Relaxed point defects in YNaS4Zn2 (P-3m1)

Each is one defect in a periodic cell, named by the atoms that it adds and removes. Nearby atoms may have rearranged, and its site needn't be the most stable one. Unless it was free, the lattice is the bulk crystal's, which may come from another functional.

One S vacancy (Na7S27Y7Zn14, charge +2), loosely relaxed in r2SCAN+rVV10:
55
Lattice="-7.7325 -6.6966 0 -9.6657 3.3483 0 0 0 -13.0069" pbc="T T T"
Y -13.541 -3.361 -12.975
Y -9.674 -3.333 -12.964
Y -5.788 -3.336 -12.966
Y -11.593 0.002 -12.997
Y -7.727 -0.003 -12.977
Y -3.873 -0.003 -12.973
Y -9.659 3.32 -12.96
S -11.6 -4.472 -11.496
S -7.735 -4.474 -11.516
S -13.526 -1.124 -11.507
S -9.663 -1.109 -11.503
S -5.798 -1.112 -11.495
S -1.941 -1.114 -11.502
S -7.729 2.224 -11.496
Zn -11.59 -4.469 -9.187
Zn -7.727 -4.466 -9.204
Zn -13.539 -1.119 -9.201
Zn -9.657 -1.13 -9.199
Zn -5.799 -1.117 -9.189
Zn -1.922 -1.105 -9.196
Zn -7.724 2.231 -9.19
S -11.601 -2.226 -8.378
S -3.852 -2.226 -8.381
S -9.656 1.11 -8.38
S -5.79 1.118 -8.369
S -9.643 -5.568 -8.335
S -15.476 -2.222 -8.343
S -7.725 -2.247 -8.339
Na -13.548 -3.357 -6.609
Na -9.762 -3.266 -6.609
Na -5.674 -3.298 -6.611
Na -11.6 0.004 -6.607
Na -7.716 -0.007 -6.611
Na -3.865 0.013 -6.607
Na -9.667 3.22 -6.609
S -11.61 -4.446 -4.7
S -13.49 -1.155 -4.698
S -9.672 -1.059 -4.697
S -5.782 -1.135 -4.698
S -1.993 -1.131 -4.695
S -7.745 2.203 -4.693
Zn -5.795 1.105 -3.854
Zn -3.895 -2.318 -3.785
Zn -11.522 -2.216 -3.787
Zn -9.732 1.184 -3.787
Zn -14.857 -2.598 -3.59
Zn -7.737 -1.525 -3.599
Zn -2.552 0.774 -3.584
S -9.633 -5.57 -1.499
S -7.733 -2.262 -1.517
S -15.497 -2.215 -1.509
S -11.61 -2.246 -1.511
S -3.868 -2.22 -1.513
S -9.649 1.115 -1.514
S -5.796 1.111 -1.548

One S vacancy (Na7S27Y7Zn14, charge -2), relaxed in r2SCAN+rVV10:
55
Lattice="-7.7325 -6.6966 0 -9.6657 3.3483 0 0 0 -13.0069" pbc="T T T"
S -11.547 -4.462 -11.517
S -7.701 -4.431 -11.483
S -13.496 -1.099 -11.483
S -9.628 -1.107 -11.499
S -5.71 -1.061 -11.532
S -1.915 -1.073 -11.514
S -7.705 2.254 -11.483
Zn -11.609 -4.474 -9.2
Zn -7.751 -4.481 -9.182
Zn -13.556 -1.121 -9.172
Zn -9.691 -1.123 -9.188
Zn -5.804 -1.117 -9.218
Zn -1.952 -1.118 -9.193
Zn -7.743 2.218 -9.174
S -11.615 -2.236 -8.36
S -7.74 -2.239 -8.36
S -3.887 -2.231 -8.355
S -9.679 1.112 -8.363
S -5.801 1.107 -8.361
S -9.667 -5.581 -8.326
S -15.489 -2.234 -8.316
Na -7.779 -0.128 -6.453
Na -13.595 -3.404 -6.417
Na -5.904 -3.397 -6.36
Na -9.807 -3.338 -6.373
Na -11.733 0.006 -6.432
Na -3.882 0.013 -6.363
Na -9.724 3.2 -6.362
S -11.677 -4.458 -4.701
S -2.031 -1.165 -4.69
S -9.87 -1.049 -4.684
S -7.742 1.982 -4.69
S -13.728 -1.198 -4.612
S -5.896 -1.222 -4.625
Zn -15.735 -2.481 -3.913
Zn -8.052 -2.411 -3.941
Zn -11.74 -2.294 -3.883
Zn -3.909 -2.283 -3.896
Zn -5.752 1.025 -3.9
Zn -9.813 1.138 -3.861
Zn -8.255 -4.828 -3.797
S -9.535 -5.509 -1.627
S -15.406 -2.215 -1.473
S -11.579 -2.202 -1.518
S -7.681 -2.178 -1.49
S -3.826 -2.233 -1.528
S -9.641 1.142 -1.505
S -5.774 1.15 -1.537
Y -9.616 -3.338 -0.061
Y -3.77 0.062 -0.147
Y -7.692 -6.65 -0.031
Y -13.5 -3.333 -0.016
Y -5.76 -3.323 -0.013
Y -11.563 0.023 -0.007
Y -7.694 0.026 -0.025

One S vacancy (Na7S27Y7Zn14, charge -1, atomic moments summing to 0.5 μB), relaxed in r2SCAN+rVV10:
55
Lattice="-7.7325 -6.6966 0 -9.6657 3.3483 0 0 0 -13.0069" pbc="T T T"
Y -5.776 -3.329 -12.994
S -11.566 -4.481 -11.523
S -7.719 -4.446 -11.484
S -13.511 -1.114 -11.487
S -9.65 -1.112 -11.501
S -5.735 -1.067 -11.528
S -1.94 -1.092 -11.519
S -7.722 2.243 -11.49
Zn -11.619 -4.482 -9.201
Zn -7.756 -4.481 -9.179
Zn -13.564 -1.131 -9.175
Zn -9.69 -1.132 -9.189
Zn -5.807 -1.116 -9.211
Zn -1.953 -1.124 -9.198
Zn -7.745 2.214 -9.177
S -11.62 -2.242 -8.369
S -7.742 -2.242 -8.351
S -3.885 -2.237 -8.366
S -9.682 1.104 -8.372
S -5.809 1.105 -8.354
S -9.675 -5.587 -8.339
S -15.497 -2.24 -8.32
Na -13.58 -3.389 -6.45
Na -5.784 -3.332 -6.482
Na -7.782 -0.069 -6.472
Na -11.682 -0.018 -6.46
Na -9.812 -3.348 -6.435
Na -3.848 0.014 -6.392
Na -9.749 3.203 -6.425
S -11.679 -4.458 -4.712
S -2.001 -1.201 -4.711
S -9.794 -1.128 -4.66
S -7.777 2.094 -4.671
S -13.708 -1.171 -4.623
S -5.888 -1.204 -4.638
Zn -15.63 -2.387 -3.855
Zn -11.73 -2.309 -3.866
Zn -7.898 -2.319 -3.869
Zn -3.884 -2.26 -3.872
Zn -9.8 1.101 -3.853
Zn -5.772 1.072 -3.892
Zn -8.32 -4.824 -3.632
S -9.561 -5.522 -1.627
S -15.439 -2.218 -1.491
S -11.592 -2.22 -1.519
S -7.698 -2.207 -1.5
S -3.85 -2.248 -1.527
S -9.656 1.131 -1.51
S -5.799 1.138 -1.542
Y -3.803 0.035 -0.133
Y -7.72 -6.671 -0.01
Y -13.513 -3.342 -0.008
Y -9.638 -3.341 -0.033
Y -11.582 0.008 -0.01
Y -7.717 0.014 -0.014

One Y vacancy (Na7S28Y6Zn14, charge -3), loosely relaxed in r2SCAN+rVV10:
55
Lattice="-7.7325 -6.6966 0 -9.6657 3.3483 0 0 0 -13.0069" pbc="T T T"
Y -5.866 -3.449 -12.997
Y -3.746 -0.007 -12.995
Y -7.792 0.108 -13
S -7.738 -4.491 -11.476
S -11.617 -4.444 -11.502
S -13.504 -1.108 -11.504
S -9.675 -1.142 -11.504
S -5.803 -1.116 -11.531
S -1.913 -1.111 -11.473
S -7.739 2.244 -11.473
Zn -11.577 -4.479 -9.214
Zn -7.732 -4.445 -9.246
Zn -13.548 -1.125 -9.214
Zn -9.663 -1.095 -9.216
Zn -5.799 -1.117 -9.246
Zn -1.95 -1.13 -9.243
Zn -7.708 2.221 -9.243
S -9.658 -5.579 -8.318
S -15.46 -2.229 -8.319
S -11.594 -2.23 -8.346
S -7.731 -2.204 -8.323
S -3.885 -2.243 -8.321
S -9.659 1.12 -8.319
S -5.769 1.106 -8.319
Na -9.662 -3.351 -6.508
Na -5.8 -3.353 -6.503
Na -13.535 -3.349 -6.507
Na -11.597 0.003 -6.508
Na -7.735 0.002 -6.503
Na -3.859 0.002 -6.503
Na -9.663 3.347 -6.505
S -11.627 -4.454 -4.691
S -7.738 -4.469 -4.692
S -13.511 -1.105 -4.689
S -9.665 -1.144 -4.688
S -5.802 -1.119 -4.665
S -1.935 -1.12 -4.694
S -7.738 2.23 -4.693
Zn -9.687 -5.572 -3.768
Zn -7.734 -2.254 -3.797
Zn -15.446 -2.217 -3.768
Zn -11.599 -2.232 -3.765
Zn -3.846 -2.221 -3.797
Zn -9.663 1.094 -3.765
Zn -5.819 1.131 -3.798
S -9.659 -5.591 -1.539
S -15.487 -2.237 -1.54
S -11.594 -2.23 -1.48
S -7.724 -2.205 -1.51
S -3.894 -2.239 -1.508
S -9.662 1.145 -1.537
S -5.783 1.096 -1.51
Y -9.608 -3.456 -0.012
Y -13.652 -3.34 -0.017
Y -11.532 0.102 -0.015

One Zn vacancy (Na7S28Y7Zn13, charge -1, atomic moments summing to 0.7 μB), loosely relaxed in r2SCAN+rVV10:
55
Lattice="-7.7325 -6.6966 0 -9.6657 3.3483 0 0 0 -13.0069" pbc="T T T"
Y -5.858 -3.386 -12.951
Y -7.73 -6.632 -12.943
Y -9.603 -3.376 -12.946
S -11.611 -4.473 -11.508
S -7.732 -4.469 -11.455
S -13.513 -1.127 -11.506
S -9.668 -1.093 -11.499
S -5.8 -1.107 -11.508
S -1.954 -1.125 -11.505
S -7.715 2.223 -11.496
Zn -11.556 -4.456 -9.198
Zn -13.535 -1.159 -9.188
Zn -9.59 -1.061 -9.175
Zn -5.842 -1.148 -9.19
Zn -1.972 -1.076 -9.185
Zn -7.686 2.273 -9.172
S -3.884 -2.258 -8.375
S -11.548 -2.217 -8.379
S -5.75 1.089 -8.379
S -9.679 1.184 -8.378
S -9.797 -5.639 -8.291
S -15.317 -2.308 -8.275
S -7.742 -2.08 -8.263
Na -7.724 -6.612 -6.602
Na -9.589 -3.376 -6.598
Na -5.887 -3.402 -6.616
Na -13.472 -3.374 -6.51
Na -3.909 -0.051 -6.496
Na -11.599 0.004 -6.533
Na -7.752 0.051 -6.506
S -11.601 -4.467 -4.656
S -13.529 -1.117 -4.663
S -9.678 -1.117 -4.656
S -5.805 -1.127 -4.654
S -1.939 -1.124 -4.658
S -7.74 2.23 -4.655
S -7.738 -4.47 -4.645
Zn -9.67 -5.585 -3.824
Zn -15.455 -2.231 -3.83
Zn -11.6 -2.232 -3.815
Zn -7.741 -2.225 -3.827
Zn -3.871 -2.238 -3.817
Zn -9.672 1.118 -3.816
Zn -5.802 1.113 -3.835
S -9.672 -5.584 -1.513
S -3.892 -2.252 -1.504
S -15.455 -2.24 -1.519
S -11.568 -2.248 -1.502
S -7.731 -2.217 -1.517
S -5.801 1.116 -1.523
S -9.666 1.154 -1.504
Y -13.529 -3.347 -0.01
Y -11.596 0.001 -0.012
Y -7.739 0.005 -0.005
Y -3.869 -0.008 -0.012

One interstitial S atom (Na7S29Y7Zn14, charge -2), loosely relaxed in r2SCAN+rVV10:
57
Lattice="-7.7325 -6.6966 0 -9.6657 3.3483 0 0 0 -13.0069" pbc="T T T"
Y -7.739 -6.692 -12.673
S -7.724 -4.121 -11.599
S -2.232 -1.264 -11.594
S -5.798 -1.119 -11.573
S -7.446 2.053 -11.601
S -11.553 -4.467 -11.535
S -13.573 -1.162 -11.53
S -9.693 -1.063 -11.532
S -17.388 -3.342 -10.02
Zn -5.794 -1.115 -9.259
Zn -11.661 -4.459 -9.195
Zn -9.627 -1.161 -9.19
Zn -13.501 -1.07 -9.188
Zn -7.704 -4.569 -9.125
Zn -1.854 -1.031 -9.136
Zn -7.83 2.261 -9.132
S -7.68 -2.294 -8.394
S -11.59 -2.226 -8.403
S -3.827 -2.16 -8.395
S -5.871 1.113 -8.395
S -9.879 -5.443 -8.075
S -15.234 -2.121 -8.061
S -9.665 0.874 -8.069
Na -17.392 -3.346 -6.582
Na -13.447 -3.387 -6.503
Na -9.673 -3.26 -6.508
Na -5.756 -3.293 -6.514
Na -7.696 -0.059 -6.513
Na -11.666 -0.047 -6.511
Na -3.933 0.008 -6.514
S -7.729 -4.477 -4.682
S -5.799 -1.117 -4.713
S -1.926 -1.106 -4.681
S -7.747 2.234 -4.679
S -11.589 -4.463 -4.642
S -13.539 -1.126 -4.639
S -9.673 -1.104 -4.645
Zn -11.598 -2.228 -3.851
Zn -7.735 -2.24 -3.886
Zn -3.849 -2.224 -3.88
Zn -5.809 1.129 -3.884
Zn -9.646 -5.581 -3.796
Zn -15.479 -2.244 -3.794
Zn -9.67 1.142 -3.792
S -11.605 -2.223 -1.57
S -7.726 -2.234 -1.618
S -3.878 -2.222 -1.609
S -5.804 1.107 -1.613
S -9.585 -5.607 -1.489
S -15.534 -2.288 -1.484
S -9.691 1.204 -1.483
Y -13.515 -3.366 -0.067
Y -9.661 -3.319 -0.065
Y -5.791 -3.339 -0.088
Y -11.635 -0.002 -0.053
Y -7.737 -0.019 -0.091
Y -3.879 0.011 -0.089

One interstitial S atom (Na7S29Y7Zn14, charge -1, atomic moments summing to 0.7 μB), loosely relaxed in r2SCAN+rVV10:
57
Lattice="-7.7325 -6.6966 0 -9.6657 3.3483 0 0 0 -13.0069" pbc="T T T"
Y -9.665 3.262 -12.779
S -2.208 -1.328 -11.574
S -7.461 1.989 -11.591
S -11.549 -4.52 -11.518
S -7.729 -4.264 -11.489
S -13.558 -1.217 -11.515
S -5.805 -1.177 -11.55
S -9.673 -1.13 -11.541
S -7.711 -6.614 -10.149
Zn -11.641 -4.404 -9.19
Zn -9.654 -1.113 -9.216
Zn -5.805 -1.062 -9.24
Zn -13.504 -1.016 -9.191
Zn -1.933 -0.955 -9.197
Zn -7.744 2.342 -9.199
Zn -7.715 -4.465 -9.028
S -11.596 -2.17 -8.383
S -7.712 -2.191 -8.357
S -3.851 -2.122 -8.383
S -5.84 1.17 -8.376
S -9.672 1.042 -8.259
S -9.819 -5.419 -8.119
S -15.294 -2.071 -8.114
Na -7.727 -6.673 -6.534
Na -13.474 -3.332 -6.493
Na -5.764 -3.266 -6.485
Na -9.684 -3.25 -6.481
Na -11.639 0.024 -6.529
Na -7.738 0.019 -6.524
Na -3.907 0.031 -6.498
S -7.733 -4.471 -4.67
S -9.672 -1.094 -4.655
S -5.81 -1.112 -4.701
S -1.935 -1.108 -4.669
S -7.745 2.241 -4.676
S -11.588 -4.462 -4.649
S -13.537 -1.121 -4.641
Zn -11.599 -2.223 -3.857
Zn -7.736 -2.235 -3.867
Zn -3.865 -2.223 -3.864
Zn -5.806 1.129 -3.884
Zn -9.651 -5.575 -3.795
Zn -15.476 -2.233 -3.795
Zn -9.671 1.145 -3.805
S -11.583 -2.293 -1.566
S -7.718 -2.323 -1.577
S -3.882 -2.283 -1.58
S -5.794 1.061 -1.606
S -9.596 -5.653 -1.483
S -15.519 -2.322 -1.481
S -9.687 1.118 -1.5
Y -13.51 -3.417 -0.064
Y -11.626 -0.071 -0.057
Y -7.727 -0.081 -0.103
Y -3.885 -0.042 -0.073
Y -9.667 -3.384 -0.041
Y -5.775 -3.4 -0.044

One interstitial Y atom (Na7S28Y8Zn14, charge +3), loosely relaxed in r2SCAN+rVV10:
57
Lattice="-7.7325 -6.6966 0 -9.6657 3.3483 0 0 0 -13.0069" pbc="T T T"
S -7.697 -4.457 -11.509
S -11.571 -4.447 -11.499
S -13.505 -1.086 -11.498
S -9.624 -1.108 -11.499
S -5.768 -1.096 -11.486
S -1.872 -1.067 -11.505
S -7.721 2.244 -11.501
Y -17.326 -3.302 -9.988
Zn -11.537 -4.383 -9.22
Zn -7.872 -3.939 -9.211
Zn -2.316 -1.316 -9.211
Zn -13.527 -1.205 -9.213
Zn -9.761 -1.071 -9.221
Zn -5.764 -1.125 -9.201
Zn -7.362 1.852 -9.188
S -9.582 -5.551 -8.419
S -15.477 -2.262 -8.392
S -9.647 1.189 -8.414
S -11.592 -2.212 -8.329
S -7.766 -1.975 -8.252
S -3.991 -2.353 -8.246
S -5.558 1.04 -8.243
Na -5.849 -3.36 -6.396
Na -17.372 -3.335 -6.39
Na -13.509 -3.328 -6.447
Na -9.684 -3.303 -6.423
Na -11.596 -0.029 -6.424
Na -3.833 -0.048 -6.356
Na -7.694 0.044 -6.346
S -11.599 -4.455 -4.665
S -7.733 -4.458 -4.66
S -13.519 -1.098 -4.66
S -9.656 -1.118 -4.654
S -1.912 -1.121 -4.661
S -7.712 2.246 -4.652
S -5.788 -1.115 -4.615
Zn -9.668 -5.567 -3.902
Zn -15.443 -2.21 -3.892
Zn -11.597 -2.223 -3.857
Zn -9.645 1.112 -3.892
Zn -7.726 -2.225 -3.837
Zn -3.851 -2.224 -3.83
Zn -5.78 1.125 -3.829
S -9.71 -5.524 -1.577
S -15.364 -2.173 -1.565
S -9.637 1.05 -1.568
S -7.7 -2.259 -1.515
S -11.579 -2.204 -1.537
S -3.791 -2.186 -1.508
S -5.802 1.156 -1.507
Y -7.712 -6.679 -0.422
Y -9.681 -3.311 -0.057
Y -5.715 -3.297 -0.058
Y -7.703 -0.041 -0.06
Y -13.465 -3.308 -0.033
Y -11.567 -0.019 -0.03
Y -3.881 0.053 -0.05

One interstitial Y atom (Na7S28Y8Zn14, charge +2, atomic moments summing to 0.6 μB), loosely relaxed in r2SCAN+rVV10:
57
Lattice="-7.7325 -6.6966 0 -9.6657 3.3483 0 0 0 -13.0069" pbc="T T T"
S -11.565 -4.447 -11.512
S -7.714 -4.414 -11.513
S -13.518 -1.098 -11.51
S -9.643 -1.099 -11.515
S -5.767 -1.1 -11.505
S -1.911 -1.096 -11.482
S -7.685 2.202 -11.501
Y -17.317 -3.303 -10.013
Zn -11.496 -4.396 -9.23
Zn -7.845 -3.95 -9.21
Zn -2.295 -1.332 -9.181
Zn -13.517 -1.209 -9.229
Zn -5.77 -1.114 -9.227
Zn -9.75 -1.035 -9.236
Zn -7.323 1.947 -9.172
S -9.578 -5.572 -8.393
S -15.461 -2.276 -8.382
S -9.675 1.2 -8.386
S -4.011 -2.359 -8.257
S -11.579 -2.214 -8.344
S -7.771 -1.97 -8.266
S -5.546 1.037 -8.251
Na -13.5 -3.327 -6.452
Na -5.853 -3.358 -6.402
Na -17.375 -3.333 -6.4
Na -9.684 -3.316 -6.439
Na -11.595 -0.024 -6.442
Na -3.829 -0.05 -6.372
Na -7.707 0.055 -6.363
S -11.6 -4.457 -4.675
S -7.736 -4.458 -4.663
S -13.522 -1.1 -4.669
S -9.663 -1.118 -4.668
S -1.921 -1.12 -4.669
S -7.718 2.244 -4.651
S -5.794 -1.113 -4.631
Zn -9.672 -5.572 -3.867
Zn -15.451 -2.212 -3.869
Zn -11.597 -2.226 -3.852
Zn -9.658 1.114 -3.863
Zn -7.733 -2.224 -3.84
Zn -3.855 -2.224 -3.832
Zn -5.782 1.126 -3.828
S -9.675 -5.549 -1.566
S -15.388 -2.186 -1.56
S -9.651 1.086 -1.559
S -11.581 -2.216 -1.539
S -7.705 -2.242 -1.53
S -3.817 -2.196 -1.519
S -5.792 1.14 -1.515
Y -17.35 -3.324 -0.253
Y -9.656 -3.325 -0.061
Y -5.737 -3.306 -0.062
Y -7.718 -0.021 -0.061
Y -3.861 0.041 -0.05
Y -13.488 -3.315 -0.04
Y -11.571 -0.01 -0.041

One interstitial Zn atom (Na7S28Y7Zn15, charge +2), loosely relaxed in r2SCAN+rVV10:
57
Lattice="-7.7325 -6.6966 0 -9.6657 3.3483 0 0 0 -13.0069" pbc="T T T"
S -7.692 -4.481 -11.492
S -11.611 -4.438 -11.532
S -13.566 -1.133 -11.489
S -9.667 -1.111 -11.522
S -5.821 -1.138 -11.533
S -1.904 -1.12 -11.535
S -7.734 2.269 -11.491
Zn -15.461 -2.234 -10.756
Zn -11.618 -4.463 -9.223
Zn -9.663 -1.119 -9.206
Zn -5.79 -1.132 -9.226
Zn -1.92 -1.095 -9.226
Zn -7.901 -4.361 -9.101
Zn -13.342 -1.012 -9.104
Zn -7.733 2.023 -9.103
S -9.703 -5.578 -8.361
S -15.456 -2.226 -8.446
S -7.727 -2.191 -8.354
S -3.845 -2.188 -8.366
S -9.695 1.101 -8.353
S -5.771 1.088 -8.36
S -11.558 -2.25 -8.349
Na -13.488 -3.379 -6.5
Na -9.672 -3.34 -6.471
Na -5.793 -3.29 -6.5
Na -11.592 0.011 -6.476
Na -7.734 -0.015 -6.474
Na -3.87 0.002 -6.474
Na -0.058 -0.021 -6.498
S -11.608 -4.468 -4.67
S -7.732 -4.47 -4.692
S -13.54 -1.12 -4.695
S -9.671 -1.118 -4.681
S -5.804 -1.121 -4.671
S -1.939 -1.114 -4.669
S -7.739 2.233 -4.697
Zn -9.666 -5.571 -3.873
Zn -15.463 -2.234 -3.895
Zn -11.602 -2.229 -3.889
Zn -7.736 -2.232 -3.888
Zn -3.869 -2.234 -3.875
Zn -9.67 1.117 -3.889
Zn -5.808 1.115 -3.875
S -15.463 -2.23 -1.55
S -11.573 -2.209 -1.557
S -7.765 -2.22 -1.556
S -3.828 -2.214 -1.552
S -9.66 1.085 -1.556
S -9.699 -5.553 -1.547
S -5.805 1.08 -1.55
Y -13.481 -3.383 -0.157
Y -5.786 -3.281 -0.161
Y -0.058 -0.021 -0.159
Y -11.586 0.014 -0.054
Y -7.729 -0.021 -0.053
Y -9.688 -3.335 -0.049
Y -3.87 -0.002 -0.004

S in place of one Na atom (Na6S29Y7Zn14, charge +1), loosely relaxed in r2SCAN+rVV10:
56
Lattice="-7.7325 -6.6966 0 -9.6657 3.3483 0 0 0 -13.0069" pbc="T T T"
Y -5.794 -3.371 -12.965
Y -7.72 -0.014 -12.99
Y -3.863 -0.037 -12.991
Y -9.656 3.327 -13.005
S -11.587 -4.474 -11.512
S -7.755 -4.485 -11.491
S -13.488 -1.151 -11.547
S -9.652 -1.143 -11.515
S -5.797 -1.133 -11.482
S -1.91 -1.108 -11.463
S -7.7 2.235 -11.511
Zn -12.126 -4.075 -9.384
Zn -13.389 -0.973 -9.254
Zn -7.438 -4.414 -9.215
Zn -1.78 -1.226 -9.168
Zn -9.53 -1.131 -9.227
Zn -5.738 -1.077 -9.19
Zn -7.725 2.294 -9.183
S -15.195 -2.155 -8.48
S -3.788 -2.142 -8.356
S -9.552 1.058 -8.375
S -11.511 -2.158 -8.346
S -7.629 -2.226 -8.34
S -5.769 1.151 -8.335
S -9.167 -5.672 -8.044
S -7.918 -6.349 -6.498
Na -13.638 -3.371 -6.482
Na -5.784 -3.422 -6.51
Na -9.685 -3.273 -6.508
Na -7.747 0.01 -6.531
Na -3.794 0.017 -6.516
Na -11.607 0.098 -6.499
S -7.886 -4.924 -4.952
S -11.64 -4.499 -4.68
S -13.62 -1.208 -4.651
S -5.846 -1.169 -4.684
S -9.764 -1.119 -4.681
S -7.761 2.075 -4.63
S -2.164 -1.273 -4.536
Zn -9.86 -5.771 -3.786
Zn -15.436 -2.45 -3.843
Zn -11.67 -2.284 -3.826
Zn -5.799 1.08 -3.828
Zn -9.803 1.155 -3.833
Zn -4.013 -2.37 -3.731
Zn -7.811 -1.615 -3.649
S -9.662 -5.592 -1.504
S -7.718 -2.277 -1.522
S -15.504 -2.22 -1.549
S -11.575 -2.231 -1.532
S -9.639 1.101 -1.515
S -5.779 1.068 -1.519
S -3.888 -2.267 -1.45
Y -13.535 -3.359 -0.086
Y -9.661 -3.351 -0.015
Y -11.572 0.001 -0.003

S in place of one Na atom (Na6S29Y7Zn14, charge +3), loosely relaxed in r2SCAN+rVV10:
56
Lattice="-7.7325 -6.6966 0 -9.6657 3.3483 0 0 0 -13.0069" pbc="T T T"
Y -5.796 -3.359 -12.958
Y -3.856 0.014 -12.999
S -11.535 -4.453 -11.482
S -7.763 -4.475 -11.45
S -13.49 -1.121 -11.501
S -9.639 -1.085 -11.524
S -5.8 -1.095 -11.504
S -1.899 -1.108 -11.49
S -7.73 2.23 -11.474
Zn -12.223 -4.169 -9.397
Zn -9.619 -1.844 -9.447
Zn -2.099 -1.166 -9.271
Zn -7.422 -4.458 -9.2
Zn -5.817 -1.101 -9.237
Zn -13.475 -1 -9.234
Zn -7.676 2.38 -9.203
S -7.692 -2.272 -8.325
S -15.268 -2.182 -8.32
S -11.577 -2.241 -8.332
S -3.899 -2.179 -8.308
S -5.874 1.106 -8.319
S -9.304 -5.77 -8.005
S -9.703 1.477 -8.027
S -0.366 -0.229 -6.717
Na -5.786 -3.384 -6.476
Na -9.639 -3.308 -6.451
Na -11.708 -0.089 -6.451
Na -7.742 -0.044 -6.466
Na -3.983 0.036 -6.464
Na -13.551 -3.379 -6.44
S -1.563 -0.917 -5.164
S -11.572 -4.445 -4.679
S -7.679 -4.409 -4.68
S -9.692 -1.108 -4.678
S -5.815 -1.106 -4.664
S -7.63 2.196 -4.669
S -13.562 -1.159 -4.645
Zn -9.601 -5.265 -3.785
Zn -15.516 -2.32 -3.825
Zn -11.602 -2.223 -3.799
Zn -7.773 -2.206 -3.827
Zn -9.406 1.032 -3.81
Zn -5.726 1.129 -3.785
Zn -4.467 -2.582 -3.599
S -9.678 1.146 -1.55
S -9.653 -5.612 -1.538
S -15.452 -2.209 -1.513
S -11.586 -2.233 -1.513
S -7.69 -2.237 -1.522
S -3.852 -2.211 -1.498
S -5.763 1.12 -1.5
Y -9.633 -3.346 -0.066
Y -7.713 0.021 -0.054
Y -17.369 -3.335 -0.017
Y -13.524 -3.345 -0.025
Y -11.585 -0.001 -0.028

S in place of one Na atom (Na6S29Y7Zn14, charge -1), loosely relaxed in r2SCAN+rVV10:
56
Lattice="-7.7325 -6.6966 0 -9.6657 3.3483 0 0 0 -13.0069" pbc="T T T"
Y -9.689 -3.394 -12.972
Y -7.759 -0.034 -13
Y -3.889 -0.063 -12.923
S -13.533 -1.16 -11.571
S -11.662 -4.479 -11.508
S -7.739 -4.524 -11.511
S -9.696 -1.152 -11.509
S -5.845 -1.199 -11.503
S -1.907 -1.179 -11.508
S -7.731 2.205 -11.541
Zn -13.484 -1.149 -9.255
Zn -11.613 -4.47 -9.197
Zn -9.661 -1.12 -9.191
Zn -5.803 -1.136 -9.195
Zn -1.857 -1.098 -9.179
Zn -7.749 2.2 -9.207
Zn -7.723 -4.52 -9.137
S -15.395 -2.261 -8.518
S -9.712 -5.574 -8.438
S -11.585 -2.245 -8.357
S -7.727 -2.246 -8.385
S -3.818 -2.234 -8.444
S -9.644 1.084 -8.382
S -5.803 1.088 -8.375
Na -13.672 -3.354 -6.553
Na -5.58 -3.183 -6.621
Na -11.563 0.033 -6.552
Na -7.768 0.014 -6.55
Na -3.778 0.015 -6.556
Na -9.537 -3.489 -6.472
S -7.197 -5.119 -5.918
S -11.681 -4.507 -4.69
S -5.792 -1.199 -4.67
S -13.469 -1.148 -4.675
S -9.704 -1.105 -4.7
S -1.994 -1.15 -4.647
S -7.678 2.057 -4.635
S -8.01 -4.401 -4.096
Zn -15.392 -2.372 -4.048
Zn -11.585 -2.274 -3.857
Zn -9.692 1.149 -3.885
Zn -3.852 -2.293 -3.808
Zn -7.776 -2.069 -3.794
Zn -5.809 1.018 -3.803
Zn -9.918 -5.71 -3.743
S -15.471 -2.286 -1.601
S -9.67 1.074 -1.55
S -11.581 -2.282 -1.543
S -3.891 -2.257 -1.504
S -7.771 -2.246 -1.486
S -5.787 1.026 -1.494
S -9.749 -5.642 -1.44
Y -13.549 -3.386 -0.079
Y -5.825 -3.418 -0.045
Y -11.6 -0.038 -0.043
Y -9.671 3.307 -0.045

S in place of one Na atom (Na6S29Y7Zn14, charge -3), loosely relaxed in r2SCAN+rVV10:
56
Lattice="-7.7325 -6.6966 0 -9.6657 3.3483 0 0 0 -13.0069" pbc="T T T"
Y -7.764 -6.659 -12.969
Y -9.63 -3.414 -13.004
Y -7.717 0.044 -12.897
Y -5.82 -3.359 -12.838
S -11.675 -4.443 -11.621
S -1.936 -1.204 -11.551
S -13.426 -1.13 -11.56
S -9.692 -1.136 -11.522
S -7.715 2.283 -11.483
S -7.747 -4.488 -11.393
S -5.75 -1.072 -11.421
Zn -11.911 -4.398 -9.329
Zn -13.422 -1.1 -9.257
Zn -9.636 -1.151 -9.207
Zn -1.986 -1.133 -9.209
Zn -5.831 -1.176 -9.099
Zn -7.829 2.231 -9.139
S -10.093 -5.591 -8.807
Zn -7.861 -4.796 -8.674
S -15.243 -2.246 -8.554
S -11.576 -2.248 -8.362
S -9.725 1.053 -8.422
S -7.75 -2.294 -8.329
S -3.88 -2.278 -8.333
S -5.924 1.079 -8.327
S -7.993 -5.932 -6.592
Na -9.599 -3.441 -6.582
Na -3.609 -0.018 -6.604
Na -13.622 -3.371 -6.523
Na -7.799 0.049 -6.507
Na -11.579 0.078 -6.499
Na -6.075 -3.767 -6.392
S -11.496 -4.488 -4.752
Zn -9.263 -5.655 -4.696
S -5.743 -1.075 -4.674
S -13.495 -1.176 -4.648
S -9.606 -1.09 -4.638
S -7.636 2.214 -4.568
S -1.996 -1.273 -4.522
S -7.576 -4.196 -4.053
Zn -11.521 -2.286 -3.898
Zn -15.433 -2.254 -3.777
Zn -3.919 -2.291 -3.783
Zn -5.684 1.131 -3.844
Zn -9.629 1.173 -3.85
Zn -7.654 -1.987 -3.657
S -11.554 -2.266 -1.579
S -9.658 -5.612 -1.478
S -3.941 -2.286 -1.476
S -9.595 1.132 -1.507
S -5.805 1.086 -1.517
S -15.471 -2.199 -1.427
S -7.682 -2.14 -1.34
Y -13.54 -3.343 -0.078
Y -11.565 -0.016 -0.106
Y -3.827 -0.007 -0.047
